Relaxed point defects in MgAl2Ga2ZnTe2Se6 (P2)

Each is one defect in a periodic cell, named by the atoms that it adds and removes. Nearby atoms may have rearranged, and its site needn't be the most stable one. Unless it was free, the lattice is the bulk crystal's, which may come from another functional.

One interstitial Se atom (Al8Ga8Mg4Se25Te8Zn4, charge -1, atomic moments summing to 0.7 μB), loosely relaxed in r2SCAN+rVV10:
57
Lattice="0.1695 0 11.544 0.0848 10.963 5.772 -11.431 0 5.7425" pbc="T T T"
Se -1.415 1.381 4.195
Se -4.36 3.801 4.277
Te -1.458 6.796 4.422
Al -2.832 2.592 5.688
Al -8.542 2.654 5.723
Ga -5.669 5.273 5.734
Se -7.028 3.849 7.146
Se -1.339 3.784 7.129
Te -3.975 6.73 7.073
Se -1.533 9.472 7.129
Se -9.91 1.391 7.206
Se -4.161 1.36 7.244
Ga 0.03 8.136 8.425
Al -2.74 10.9 8.641
Zn -2.747 5.102 8.688
Zn -8.497 5.19 8.653
Ga -5.307 8.038 8.861
Se -6.996 1.493 9.706
Se -1.381 1.376 9.996
Se -9.959 3.7 10.031
Se -9.841 9.527 10.025
Se -4.239 3.725 10.117
Te -1.396 6.802 10.171
Se -3.874 9.481 10.203
Te -7.078 6.726 10.253
Ga -11.329 5.129 11.43
Al -8.528 2.404 11.537
Mg -5.6 10.912 11.461
Mg -11.291 0.115 11.606
Al -2.711 2.589 11.564
Ga -5.603 5.105 11.594
Te -9.765 6.745 12.709
Te -4.001 6.771 12.825
Se -7.002 3.681 12.961
Se -1.189 3.823 12.969
Se -7.093 9.448 12.955
Se -1.292 9.519 13.047
Se -4.077 1.324 13.052
Se -10.197 1.898 13.435
Al -8.405 10.944 14.323
Al -8.506 0.051 14.38
Zn -8.407 5.194 14.363
Zn -2.667 5.188 14.426
Ga -5.538 8.217 14.363
Al -2.694 10.924 14.409
Se -9.991 9.51 15.498
Se -7.037 1.399 15.741
Se -4.071 9.522 15.787
Se -9.898 3.903 15.901
Te -7.094 6.865 15.953
Ga -11.242 5.316 17.341
Mg -5.7 10.921 17.297
Mg 0.23 10.948 17.293
Se -8.611 10.915 17.786
Te -9.613 6.897 18.613
Se -6.606 9.377 19.194
Ga -11.187 8.248 20.18

One interstitial Te atom (Al8Ga8Mg4Se24Te9Zn4, charge -2), loosely relaxed in r2SCAN+rVV10:
57
Lattice="0.1695 0 11.544 0.0848 10.963 5.772 -11.431 0 5.7425" pbc="T T T"
Se -1.35 1.427 4.149
Mg -5.684 0.01 5.558
Al -2.808 2.664 5.573
Se -1.357 3.858 7.027
Se -7.004 3.963 7.007
Te -3.96 6.812 7.027
Se -1.525 9.547 7.034
Se -4.122 1.407 7.115
Se -9.914 1.459 7.1
Ga 0.024 8.203 8.333
Al -8.495 -0.001 8.409
Al -2.741 0.03 8.535
Zn -8.468 5.21 8.608
Zn -2.701 5.181 8.609
Al -2.682 10.962 8.596
Ga -5.257 8.087 8.875
Te -6.839 1.666 9.558
Se -1.376 1.454 9.925
Se -9.918 3.739 10.013
Se -4.167 3.832 10.093
Te -1.36 6.863 10.105
Te -7.047 6.737 10.207
Se -3.795 9.544 10.178
Ga -11.318 5.179 11.349
Mg 0.169 0.049 11.412
Al -2.677 2.645 11.528
Mg -11.095 0.247 11.606
Al -8.567 2.398 11.618
Ga -5.599 5.137 11.581
Te -9.771 6.802 12.636
Te -3.987 6.834 12.755
Se -7.079 9.471 12.8
Se -1.16 3.899 12.927
Se -4.038 1.365 13.009
Se -6.988 3.749 12.972
Se -1.212 9.622 12.955
Se -10.2 2.006 13.441
Al -8.596 0.211 14.158
Zn -8.401 5.284 14.318
Ga -5.522 8.308 14.254
Zn -2.652 5.264 14.355
Se -10.001 9.566 15.386
Se -7.066 1.444 15.648
Se -4.185 3.88 15.724
Se -4.006 9.554 15.676
Se -9.893 4.025 15.872
Te -1.271 6.867 15.896
Te -7.078 6.999 15.87
Al -8.364 2.726 17.17
Ga -5.477 5.397 17.167
Ga -11.203 5.415 17.322
Mg -5.642 10.857 17.294
Se -8.388 10.88 17.553
Te -9.575 6.97 18.602
Se -6.546 9.423 19.249
Ga -11.161 8.344 20.134
Se -9.625 9.631 21.462

One interstitial Te atom (Al8Ga8Mg4Se24Te9Zn4, charge -1, atomic moments summing to 0.7 μB), loosely relaxed in r2SCAN+rVV10:
57
Lattice="0.1695 0 11.544 0.0848 10.963 5.772 -11.431 0 5.7425" pbc="T T T"
Se -1.358 1.441 4.127
Mg -5.667 0.016 5.616
Al -2.779 2.667 5.6
Se -7.023 3.934 7.015
Te -3.96 6.802 7.017
Se -9.914 1.437 7.099
Se -4.101 1.418 7.138
Se -1.307 3.86 7.061
Se -1.504 9.533 7.07
Ga 0.043 8.206 8.388
Al -2.736 0.017 8.542
Zn -8.482 5.227 8.571
Zn -2.698 5.186 8.615
Al -2.692 10.959 8.593
Ga -5.318 8.1 8.798
Te -6.811 1.609 9.561
Se -1.373 1.438 9.931
Se -9.944 3.774 10
Se -4.178 3.832 10.077
Te -1.377 6.87 10.121
Se -3.87 9.541 10.125
Te -7.073 6.757 10.175
Mg 0.16 0.023 11.417
Ga -11.321 5.225 11.368
Mg -11.206 0.187 11.534
Al -2.681 2.649 11.516
Ga -5.577 5.187 11.549
Al -8.522 2.591 11.577
Se -8.571 0.181 11.866
Te -9.761 6.83 12.658
Te -3.974 6.848 12.754
Se -7.074 9.454 12.817
Se -1.158 3.879 12.923
Se -1.241 9.589 12.947
Se -4.036 1.386 13.019
Se -6.959 3.804 12.98
Se -10.204 1.917 13.437
Al -8.412 10.941 14.178
Al -8.493 0.117 14.273
Zn -8.383 5.327 14.336
Zn -2.65 5.256 14.349
Ga -5.516 8.29 14.275
Se -9.946 9.549 15.451
Se -7.02 1.449 15.658
Se -4.161 3.869 15.747
Se -3.984 9.536 15.687
Se -9.886 3.99 15.817
Te -1.286 6.872 15.898
Te -7.062 6.99 15.904
Al -8.372 2.705 17.164
Ga -5.469 5.365 17.181
Ga -11.231 5.372 17.282
Mg -5.549 10.885 17.294
Te -9.595 6.942 18.548
Se -6.638 9.4 19.113
Ga -11.174 8.301 20.101
Se -9.645 9.575 21.472

One interstitial Mg atom (Al8Ga8Mg5Se24Te8Zn4, charge +2), relaxed in r2SCAN+rVV10:
57
Lattice="0.1695 0 11.544 0.0848 10.963 5.772 -11.431 0 5.7425" pbc="T T T"
Se -1.451 1.387 4.189
Se -4.374 3.811 4.256
Te -1.531 6.837 4.431
Al -2.78 2.707 5.654
Ga 0.048 5.269 5.755
Te -4.099 6.877 7.027
Se -4.105 1.272 7.142
Se -7.172 3.968 7.071
Se -1.313 3.816 7.177
Se -1.447 9.504 7.244
Se -9.944 1.408 7.27
Mg -5.677 2.622 8.624
Zn -2.686 5.313 8.559
Ga -5.661 8.208 8.625
Ga 0.089 8.22 8.623
Al -2.776 10.934 8.627
Zn -8.672 5.305 8.692
Se -1.373 1.423 9.96
Se -4.109 9.482 9.993
Se -7.234 1.259 10.101
Se -10.052 3.8 10.06
Se -4.173 3.971 10.166
Te -7.221 6.861 10.205
Te -1.433 6.863 10.224
Mg -5.683 10.875 11.4
Mg 0.124 0 11.527
Ga 0.136 5.243 11.523
Mg 0.123 10.96 11.528
Al -2.695 2.593 11.556
Al -8.567 2.7 11.576
Ga -5.688 5.344 11.616
Te -9.789 6.852 12.788
Te -4.013 6.886 12.829
Se -6.988 3.823 12.973
Se -1.211 3.818 12.967
Se -7.107 9.511 13.014
Se -1.361 9.485 13.027
Se -9.882 1.384 13.056
Se -4.097 1.412 13.07
Al -8.529 10.873 14.34
Zn -8.488 5.239 14.399
Zn -2.685 5.224 14.384
Ga -5.57 8.235 14.408
Ga 0.186 8.225 14.419
Al -2.638 10.891 14.45
Se -7.055 1.399 15.703
Se -9.957 3.813 15.813
Se -9.824 9.495 15.772
Se -4.057 9.542 15.795
Te -7.133 6.87 15.961
Al -8.46 2.581 17.212
Ga -5.467 5.333 17.194
Mg -5.496 10.881 17.407
Te -9.721 6.864 18.553
Se -7.064 9.458 18.802
Al -8.395 10.923 20.161
Se -9.73 9.516 21.557

One interstitial Zn atom (Al8Ga8Mg4Se24Te8Zn5, charge +2), loosely relaxed in r2SCAN+rVV10:
57
Lattice="0.1695 0 11.544 0.0848 10.963 5.772 -11.431 0 5.7425" pbc="T T T"
Al -2.857 0.019 2.901
Se -1.458 1.448 4.232
Se -4.361 3.843 4.34
Te -1.543 6.862 4.492
Mg -5.698 0.07 5.771
Mg -0.011 0.111 5.845
Al -8.579 2.675 5.757
Al -2.814 2.683 5.773
Ga 0.054 5.28 5.796
Ga -5.626 5.242 5.856
Te -4.08 6.916 7.064
Se -7.057 3.845 7.205
Se -1.31 3.867 7.231
Se -9.919 1.444 7.313
Se -4.168 1.448 7.312
Se -1.41 9.544 7.314
Al -8.461 0.077 8.625
Al -2.772 0.054 8.668
Zn -8.449 5.166 8.744
Zn -2.791 5.251 8.67
Ga -5.612 8.197 8.696
Ga 0.082 8.19 8.654
Se -1.36 1.442 10.019
Se -7.107 1.464 10.004
Se -9.875 9.555 10.049
Se -4.143 9.566 10.044
Se -10.032 3.835 10.098
Se -4.269 3.861 10.111
Te -7.207 6.889 10.246
Te -1.459 6.897 10.263
Mg -5.538 0.125 11.503
Al -8.494 2.679 11.534
Al -2.731 2.68 11.543
Ga 0.074 5.232 11.497
Mg 0.141 0.057 11.581
Ga -5.608 5.288 11.558
Te -9.765 6.895 12.817
Te -3.993 6.88 12.83
Se -6.971 3.843 12.973
Se -1.221 3.851 12.999
Se -7.104 9.545 13.042
Se -9.859 1.454 13.073
Se -4.072 1.455 13.104
Se -1.378 9.546 13.056
Zn -8.544 5.175 14.341
Zn -2.707 5.248 14.441
Ga -5.474 8.351 14.367
Al -8.509 0.073 14.459
Ga 0.107 8.348 14.523
Se -7.049 1.45 15.759
Te -6.972 6.744 15.831
Se -9.829 9.637 15.798
Se -4.006 9.566 15.836
Se -9.95 3.837 15.856
Zn -8.396 8.304 17.314
Te -9.833 6.745 18.782
Se -6.966 9.632 18.838

One interstitial Ga atom (Al8Ga9Mg4Se24Te8Zn4, charge +3), loosely relaxed in r2SCAN+rVV10:
57
Lattice="0.1695 0 11.544 0.0848 10.963 5.772 -11.431 0 5.7425" pbc="T T T"
Al -2.866 0.031 2.911
Se -1.465 1.464 4.233
Se -4.384 3.854 4.342
Te -1.548 6.876 4.495
Mg -5.71 0.085 5.775
Al -8.588 2.675 5.772
Al -2.828 2.694 5.775
Ga 0.043 5.286 5.801
Mg -0.047 0.147 5.879
Ga -5.606 5.236 5.898
Te -4.07 6.94 7.064
Se -7.069 3.857 7.217
Se -1.321 3.876 7.234
Se -9.927 1.455 7.343
Se -4.19 1.472 7.318
Se -1.41 9.554 7.333
Al -8.443 0.108 8.639
Al -2.787 0.09 8.677
Zn -2.806 5.246 8.671
Ga -5.601 8.164 8.724
Ga 0.048 8.165 8.658
Zn -8.431 5.161 8.779
Se -7.104 1.494 10.017
Se -1.372 1.464 10.033
Se -4.164 9.578 10.043
Se -10.044 3.845 10.103
Se -4.285 3.872 10.126
Se -9.881 9.575 10.071
Te -7.229 6.906 10.27
Te -1.494 6.907 10.281
Mg -5.532 0.158 11.499
Al -8.501 2.701 11.545
Ga 0.028 5.215 11.477
Mg 0.127 0.083 11.602
Al -2.747 2.691 11.56
Ga -5.617 5.303 11.574
Te -9.776 6.909 12.822
Te -4.015 6.897 12.861
Se -6.983 3.866 12.993
Se -1.228 3.856 13.022
Se -9.879 1.484 13.08
Se -4.089 1.469 13.127
Se -7.121 9.56 13.051
Se -1.408 9.563 13.063
Zn -8.597 5.163 14.335
Ga -5.465 8.414 14.37
Al -8.551 0.108 14.474
Zn -2.718 5.258 14.453
Ga 0.07 8.415 14.557
Se -7.059 1.462 15.758
Te -6.975 6.756 15.837
Se -9.82 9.633 15.844
Se -9.966 3.836 15.872
Se -3.999 9.587 15.855
Ga -8.414 8.271 17.341
Te -9.871 6.751 18.81
Se -6.999 9.632 18.823

One interstitial Ga atom (Al8Ga9Mg4Se24Te8Zn4, charge +1), loosely relaxed in r2SCAN+rVV10:
57
Lattice="0.1695 0 11.544 0.0848 10.963 5.772 -11.431 0 5.7425" pbc="T T T"
Al -2.834 0.034 2.866
Se -1.453 1.488 4.196
Se -4.36 3.882 4.301
Te -1.515 6.844 4.475
Al -8.538 2.706 5.732
Al -2.832 2.699 5.732
Mg -5.662 0.042 5.766
Mg 0.037 0.199 5.818
Ga -5.681 5.317 5.76
Te -4.048 6.875 7.049
Se -9.901 1.472 7.247
Se -6.99 3.837 7.178
Se -1.286 3.83 7.182
Se -1.478 9.552 7.2
Se -4.141 1.437 7.291
Ga 0.027 8.189 8.518
Al -2.748 0.012 8.626
Al -8.478 0.064 8.555
Zn -2.757 5.214 8.636
Zn -8.382 5.135 8.727
Ga -5.479 8.186 8.753
Se -7.131 1.398 10.018
Se -1.354 1.424 9.981
Se -9.836 9.548 10.025
Se -9.978 3.802 10.07
Se -4.258 3.834 10.071
Se -4.015 9.57 10.094
Te -7.141 6.866 10.236
Te -1.425 6.866 10.21
Ga 0.11 5.194 11.445
Mg -5.514 0.059 11.481
Mg 0.164 0.051 11.537
Al -8.447 2.702 11.548
Al -2.731 2.653 11.505
Ga -11.341 5.243 11.495
Ga -5.553 5.274 11.551
Te -9.759 6.864 12.768
Te -3.987 6.89 12.844
Se -1.22 3.835 12.94
Se -6.923 3.873 12.978
Se -7.084 9.534 13.008
Se -1.31 9.543 13.017
Se -4.075 1.446 13.07
Se -9.815 1.566 13.132
Zn -2.671 5.242 14.408
Zn -8.423 5.277 14.392
Ga -5.552 8.261 14.411
Al -8.432 0.085 14.452
Ga 0.172 8.269 14.476
Se -9.951 9.673 15.575
Se -6.995 1.456 15.775
Se -9.897 3.834 15.797
Se -3.994 9.532 15.776
Te -7.121 6.914 16
Ga -9.283 9.28 18.123
Te -9.762 6.637 18.72
Se -6.789 9.627 18.951

One interstitial Ga atom (Al8Ga9Mg4Se24Te8Zn4, charge +2, atomic moments summing to 0.7 μB), loosely relaxed in r2SCAN+rVV10:
57
Lattice="0.1695 0 11.544 0.0848 10.963 5.772 -11.431 0 5.7425" pbc="T T T"
Al -2.866 0.06 2.91
Se -1.455 1.493 4.228
Se -4.368 3.869 4.368
Te -1.535 6.868 4.491
Mg -5.701 0.084 5.804
Mg -0.052 0.117 5.844
Al -8.59 2.707 5.773
Al -2.817 2.696 5.783
Ga 0.048 5.268 5.791
Ga -5.641 5.247 5.9
Te -4.081 6.916 7.097
Se -7.072 3.85 7.244
Se -1.297 3.854 7.24
Se -1.54 9.574 7.22
Se -9.949 1.476 7.301
Se -4.173 1.472 7.331
Ga -0.062 8.194 8.54
Al -8.524 0.078 8.605
Al -2.79 0.06 8.684
Zn -2.802 5.219 8.671
Zn -8.441 5.193 8.775
Ga -5.502 8.199 8.838
Se -7.151 1.411 10.026
Se -1.385 1.466 10.021
Se -10.029 3.835 10.097
Se -4.301 3.849 10.12
Se -9.88 9.565 10.08
Se -4.041 9.602 10.154
Te -7.191 6.894 10.295
Te -1.491 6.889 10.25
Mg -5.541 0.131 11.545
Al -8.508 2.668 11.543
Ga 0.076 5.253 11.481
Mg 0.112 0.08 11.577
Al -2.746 2.703 11.555
Ga -5.622 5.268 11.593
Te -9.807 6.909 12.801
Te -4.025 6.883 12.862
Se -7.007 3.84 12.999
Se -1.225 3.885 12.994
Se -7.131 9.55 13.048
Se -9.842 1.398 13.074
Se -4.09 1.503 13.13
Se -1.389 9.546 13.078
Zn -8.598 5.187 14.336
Ga -5.511 8.359 14.392
Al -8.481 0.082 14.518
Zn -2.714 5.259 14.455
Ga 0.123 8.359 14.527
Se -10.03 9.671 15.641
Se -7.041 1.487 15.8
Se -4.03 9.573 15.85
Se -9.968 3.834 15.854
Te -7.002 6.727 15.854
Ga -8.382 8.523 17.299
Te -9.809 6.769 18.763
Se -6.815 9.667 19.035

One interstitial Al atom (Al9Ga8Mg4Se24Te8Zn4, charge +3), loosely relaxed in r2SCAN+rVV10:
57
Lattice="0.1695 0 11.544 0.0848 10.963 5.772 -11.431 0 5.7425" pbc="T T T"
Se -1.392 1.339 4.257
Se -4.306 3.815 4.295
Te -1.486 6.941 4.464
Mg -5.644 0.033 5.749
Ga -5.631 5.29 5.742
Al -2.789 2.766 5.802
Ga 0.013 5.392 5.852
Te -4.046 6.857 7.06
Se -9.881 1.34 7.205
Se -6.983 3.818 7.162
Se -1.218 3.845 7.222
Se -4.082 1.414 7.253
Se -1.376 9.486 7.26
Zn -8.33 5.362 8.487
Al -2.717 -0.001 8.636
Al -11.351 2.658 8.602
Ga -5.587 8.254 8.63
Al -2.78 10.874 8.562
Zn -2.731 5.249 8.662
Se -7.063 1.449 9.925
Se -1.278 1.426 9.961
Se -9.78 9.512 9.991
Se -4.051 9.527 10.042
Se -4.161 3.815 10.104
Se -9.933 3.97 10.052
Te -7.111 6.855 10.217
Te -1.385 6.869 10.241
Mg -5.555 0.046 11.512
Al -8.409 2.581 11.514
Al -2.675 2.573 11.496
Ga -5.535 5.246 11.518
Te -9.69 6.894 12.782
Te -3.971 6.88 12.801
Se -6.94 3.83 12.911
Se -1.168 3.973 12.964
Se -7.064 9.518 12.997
Se -1.32 9.491 13.041
Se -9.799 1.432 13.053
Se -4.019 1.441 13.087
Al -8.375 0.001 14.387
Zn -8.364 5.255 14.364
Ga -11.262 8.209 14.391
Ga -5.506 8.26 14.401
Zn -2.78 5.382 14.545
Al -8.328 10.886 14.467
Se -7.005 1.416 15.761
Se -9.898 3.844 15.774
Se -9.748 9.523 15.776
Se -3.992 9.561 15.789
Te -7.041 6.854 15.959
Al -8.317 2.771 17.19
Ga -11.089 5.383 17.192
Mg 0.203 10.854 17.195
Mg -11.158 10.876 17.39
Te -9.582 6.953 18.548
Se -6.941 9.545 18.785
Ga -11.169 8.251 20.155

Se in place of one Mg atom (Al8Ga8Mg3Se25Te8Zn4, charge +2), relaxed in r2SCAN+rVV10:
56
Lattice="0.1695 0 11.544 0.0848 10.963 5.772 -11.431 0 5.7425" pbc="T T T"
Al -2.856 0.095 2.874
Se -1.411 1.431 4.218
Se -4.344 3.807 4.311
Te -1.526 6.812 4.497
Ga -5.668 5.261 5.737
Mg -5.659 -0.001 5.753
Mg 0.066 0.007 5.786
Se -11.405 0.056 5.818
Al -2.808 2.65 5.753
Ga 0.077 5.211 5.781
Te -4.094 6.88 7.064
Se -7.042 3.839 7.2
Se -1.308 3.815 7.227
Se -1.367 9.511 7.231
Se -4.161 1.408 7.291
Se -9.896 1.472 7.375
Zn -8.516 5.241 8.634
Zn -2.77 5.252 8.646
Ga -5.638 8.271 8.624
Se -1.383 1.521 9.901
Se -7.11 1.427 9.963
Se -4.059 9.548 9.973
Se -9.993 3.812 10.056
Se -4.272 3.869 10.063
Se -9.792 9.429 10.082
Te -7.177 6.881 10.188
Te -1.421 6.901 10.205
Mg -5.618 0.021 11.523
Al -8.475 2.648 11.516
Al -2.741 2.74 11.519
Ga 0.162 5.305 11.545
Ga -5.61 5.288 11.556
Te -9.711 6.806 12.774
Te -3.991 6.869 12.827
Se -4.057 1.435 13.019
Se -6.947 3.815 12.954
Se -1.203 3.867 12.961
Se -7.077 9.491 13.016
Se -9.841 1.414 13.063
Se -1.316 9.512 13.083
Al -8.424 0.043 14.41
Zn -8.397 5.209 14.41
Zn -2.702 5.222 14.425
Ga -11.183 8.148 14.41
Ga -5.526 8.229 14.424
Al -8.36 10.891 14.446
Al -2.716 10.931 14.403
Ga 0.158 8.168 14.451
Se -7.034 1.411 15.783
Se -9.937 3.852 15.839
Se -9.772 9.528 15.793
Se -4.015 9.53 15.831
Te -7.086 6.851 15.985
Al -8.373 2.725 17.248
Te -9.666 6.888 18.602
Se -7.045 9.532 18.815

Se in place of one Mg atom (Al8Ga8Mg3Se25Te8Zn4, charge -2), loosely relaxed in r2SCAN+rVV10:
56
Lattice="0.1695 0 11.544 0.0848 10.963 5.772 -11.431 0 5.7425" pbc="T T T"
Se -1.408 1.377 4.236
Se -4.328 3.813 4.353
Te -1.44 6.923 4.455
Mg -5.645 0.004 5.787
Al -8.611 2.507 5.826
Al -2.79 2.588 5.761
Ga -5.665 5.233 5.809
Se -1.289 3.884 7.12
Te -4.068 6.828 7.105
Se -7.023 3.76 7.188
Se -3.988 1.235 7.281
Se -9.938 1.26 7.281
Se -1.346 9.565 7.295
Zn -8.495 5.164 8.619
Ga -5.638 8.243 8.625
Al -8.528 0.019 8.659
Zn -2.768 5.174 8.698
Ga 0.072 8.295 8.685
Al -2.695 10.867 8.678
Se -1.845 2.149 9.844
Se -9.824 9.351 9.93
Se -7.06 1.398 10.011
Se -4.121 9.484 10.05
Se -0.241 0.258 10.097
Se -9.976 3.805 10.079
Se -4.383 3.981 10.243
Te -1.398 6.771 10.244
Te -7.299 6.955 10.175
Mg -5.492 0.039 11.518
Al -8.433 2.635 11.523
Ga 0.13 5.134 11.549
Ga -11.311 5.295 11.484
Ga -5.751 5.425 11.594
Al -2.906 2.809 11.786
Te -9.778 6.846 12.907
Te -4.022 6.884 12.89
Se -1.32 9.375 12.891
Se -9.786 1.378 13.025
Se -7.009 3.884 13.006
Se -1.232 3.854 13.127
Se -7.02 9.536 13.12
Se -4.12 1.37 13.221
Zn -8.484 5.22 14.511
Zn -2.688 5.29 14.525
Ga -5.444 8.324 14.504
Al -2.235 10.919 14.551
Se -7.062 1.328 15.782
Se -9.724 9.481 15.831
Se -3.858 9.586 15.844
Se -9.915 3.725 15.882
Te -7.024 6.854 16.01
Mg -11.235 10.932 17.278
Te -9.653 6.717 18.513
Se -6.948 9.53 18.74
Ga -11.178 8.158 20.02
Al -8.355 10.873 20.165

Se in place of one Mg atom (Al8Ga8Mg3Se25Te8Zn4, charge -4), relaxed in r2SCAN+rVV10:
56
Lattice="0.1695 0 11.544 0.0848 10.963 5.772 -11.431 0 5.7425" pbc="T T T"
Se -1.477 1.4 4.271
Se -4.29 3.946 4.252
Al -2.873 2.681 5.717
Ga 0.043 5.399 5.691
Al -8.603 2.501 5.808
Ga -5.672 5.255 5.787
Se -7.003 3.752 7.146
Se -1.353 3.922 7.103
Te -4.072 6.884 7.055
Se -4.356 1.564 7.218
Se -1.375 9.581 7.32
Se -9.885 1.417 7.445
Al -2.934 0.128 8.548
Zn -8.552 5.079 8.552
Ga -5.714 8.259 8.588
Al -8.535 0.03 8.733
Zn -2.76 5.249 8.671
Ga 0.071 8.304 8.698
Al -2.738 10.885 8.698
Se -1.547 1.589 9.818
Se -4.207 9.506 10.039
Se -7.069 1.413 10.067
Se -10.017 3.826 10.125
Se -4.259 3.849 10.144
Te -7.17 6.727 10.151
Te -1.359 6.769 10.277
Se -9.106 9.065 10.43
Al -8.496 2.641 11.541
Al -2.743 2.607 11.549
Mg -5.712 10.955 11.531
Ga -5.605 5.256 11.589
Mg 0.05 10.905 11.701
Te -4.017 6.87 12.853
Se -1.807 9.631 12.855
Se -9.822 1.39 13.024
Se -6.995 3.838 12.999
Se -1.247 3.786 12.983
Te -9.795 6.787 12.971
Se -4.068 1.362 13.113
Se -7.052 9.515 13.193
Zn -8.487 5.151 14.538
Zn -2.518 5.382 14.457
Ga -5.485 8.233 14.522
Se -7.076 1.387 15.744
Se -9.934 3.624 15.816
Te -1.065 7.078 15.78
Se -9.818 9.54 15.884
Se -4.013 9.62 15.861
Te -7.09 6.849 16.03
Ga -11.197 5.09 17.283
Mg -5.554 10.949 17.401
Te -9.654 6.615 18.53
Se -7.102 9.555 18.837
Ga -10.816 8.955 19.848
Al -8.612 10.848 20.424
Se -10.713 10.817 21.819

Se in place of one Mg atom (Al8Ga8Mg3Se25Te8Zn4, charge +1, atomic moments summing to 0.6 μB), relaxed in r2SCAN+rVV10:
56
Lattice="0.1695 0 11.544 0.0848 10.963 5.772 -11.431 0 5.7425" pbc="T T T"
Se -0.259 0.335 0.361
Al -2.875 0.061 2.906
Se -1.421 1.434 4.213
Se -4.329 3.823 4.292
Te -1.491 6.843 4.463
Al -8.538 2.671 5.726
Al -2.809 2.659 5.744
Ga -5.66 5.259 5.735
Mg 0.065 0.022 5.78
Ga 0.076 5.245 5.787
Te -4.081 6.872 7.055
Se -7.026 3.841 7.184
Se -1.3 3.82 7.212
Se -4.175 1.398 7.253
Se -1.395 9.521 7.299
Se -9.792 1.515 7.477
Zn -8.519 5.23 8.625
Zn -2.763 5.241 8.638
Ga -5.648 8.248 8.611
Se -1.428 1.463 9.858
Se -7.064 1.425 9.998
Se -4.281 3.868 10.048
Se -9.801 9.469 10.037
Se -4.101 9.53 9.996
Se -9.986 3.833 10.09
Te -7.198 6.884 10.189
Te -1.403 6.88 10.196
Mg -5.575 0.006 11.525
Al -8.461 2.645 11.523
Al -2.739 2.701 11.47
Ga -5.616 5.285 11.532
Mg -5.612 10.959 11.509
Te -9.718 6.826 12.792
Te -3.989 6.854 12.811
Se -1.213 3.845 12.928
Se -9.832 1.409 13.049
Se -4.041 1.423 13.02
Se -6.943 3.827 12.958
Se -7.077 9.483 13.024
Se -1.311 9.487 13.038
Al -2.721 10.907 14.348
Zn -8.419 5.198 14.415
Zn -2.665 5.233 14.412
Ga -11.171 8.173 14.434
Ga -5.529 8.207 14.407
Al -8.327 10.907 14.464
Se -7.046 1.393 15.754
Se -9.929 3.812 15.847
Se -9.749 9.537 15.817
Se -4.012 9.512 15.792
Te -7.085 6.839 15.98
Ga -11.255 5.279 17.28
Te -9.664 6.861 18.582
Se -7.008 9.525 18.78
Ga -11.198 8.235 20.192
Al -8.362 10.946 20.166

Se in place of one Mg atom (Al8Ga8Mg3Se25Te8Zn4, charge -1, atomic moments summing to 0.6 μB), loosely relaxed in r2SCAN+rVV10:
56
Lattice="0.1695 0 11.544 0.0848 10.963 5.772 -11.431 0 5.7425" pbc="T T T"
Se -1.414 1.403 4.218
Se -4.331 3.815 4.329
Te -1.461 6.886 4.443
Al -8.596 2.535 5.836
Al -2.811 2.599 5.754
Ga -5.673 5.228 5.793
Se -1.318 3.888 7.137
Te -4.072 6.84 7.062
Se -7.02 3.777 7.199
Se -9.923 1.308 7.311
Se -4.083 1.287 7.27
Se -1.418 9.481 7.296
Zn -8.503 5.169 8.624
Ga -5.623 8.23 8.62
Al -8.511 0.044 8.658
Zn -2.757 5.25 8.678
Al -2.706 10.913 8.658
Se -1.659 1.954 9.786
Se -7.081 1.419 10.043
Se -9.782 9.36 9.982
Se -4.112 9.509 10.023
Se -9.985 3.807 10.1
Se -4.323 3.941 10.149
Te -1.378 6.83 10.244
Te -7.245 6.911 10.184
Mg -11.318 0.012 11.489
Mg -5.55 0.03 11.536
Ga 0.162 5.188 11.537
Ga -11.322 5.29 11.501
Mg -5.59 10.948 11.541
Al -8.46 2.644 11.561
Ga -5.677 5.373 11.571
Al -2.844 2.797 11.661
Te -9.754 6.843 12.878
Te -3.998 6.891 12.865
Se -1.214 3.842 13.044
Se -6.976 3.874 12.994
Se -1.28 9.489 12.992
Se -9.822 1.379 13.085
Se -4.069 1.39 13.124
Se -7.051 9.529 13.103
Ga -11.299 8.294 14.415
Zn -8.452 5.22 14.491
Zn -2.68 5.258 14.472
Ga -5.494 8.282 14.467
Al -2.464 10.93 14.522
Se -7.041 1.368 15.781
Se -9.726 9.514 15.822
Se -9.895 3.755 15.883
Se -3.94 9.554 15.851
Te -7.045 6.854 16.013
Se -0.241 10.96 16.276
Te -9.644 6.763 18.536
Se -6.976 9.519 18.773
Ga -11.171 8.17 20.08
Al -8.325 10.908 20.189

Se in place of one Mg atom (Al8Ga8Mg3Se25Te8Zn4, charge -3, atomic moments summing to 0.6 μB), relaxed in r2SCAN+rVV10:
56
Lattice="0.1695 0 11.544 0.0848 10.963 5.772 -11.431 0 5.7425" pbc="T T T"
Se -1.489 1.431 4.232
Se -4.341 3.898 4.286
Te -1.425 6.941 4.444
Al -2.877 2.664 5.727
Mg -0.008 0.024 5.801
Al -8.619 2.542 5.829
Ga -5.689 5.266 5.799
Ga 0.063 5.305 5.763
Se -1.342 3.842 7.15
Te -4.083 6.878 7.073
Se -4.329 1.495 7.219
Se -7.066 3.819 7.18
Se -1.365 9.607 7.286
Se -9.925 1.358 7.368
Al -2.879 0.1 8.545
Zn -8.591 5.208 8.57
Ga -5.683 8.273 8.598
Al -8.541 0.029 8.685
Zn -2.749 5.233 8.661
Ga 0.067 8.315 8.662
Al -2.741 10.894 8.666
Se -1.507 1.559 9.835
Se -7.062 1.419 10
Se -4.173 9.524 10.045
Se -10.014 3.832 10.093
Se -4.22 3.829 10.14
Te -7.125 6.745 10.171
Te -1.398 6.819 10.243
Se -9.061 9.02 10.325
Al -8.473 2.631 11.498
Mg -5.716 10.948 11.51
Mg -5.596 0.03 11.572
Al -2.695 2.617 11.56
Ga -5.564 5.237 11.581
Te -9.788 6.791 12.943
Te -4.006 6.872 12.868
Se -1.587 9.605 12.912
Se -9.784 1.35 12.986
Se -6.993 3.833 12.973
Se -1.208 3.835 12.987
Se -4.055 1.392 13.101
Se -7.067 9.499 13.153
Zn -8.477 5.156 14.515
Zn -2.593 5.306 14.451
Ga -5.514 8.236 14.504
Se -7.073 1.433 15.762
Se -9.808 9.542 15.844
Se -3.996 9.599 15.821
Se -9.94 3.7 15.862
Te -7.109 6.847 16.031
Ga -11.212 5.22 17.29
Te -9.758 6.832 18.619
Se -7.03 9.598 18.818
Ga -11.15 8.675 20.262
Al -8.51 10.874 20.404
Se -10.715 10.762 21.714
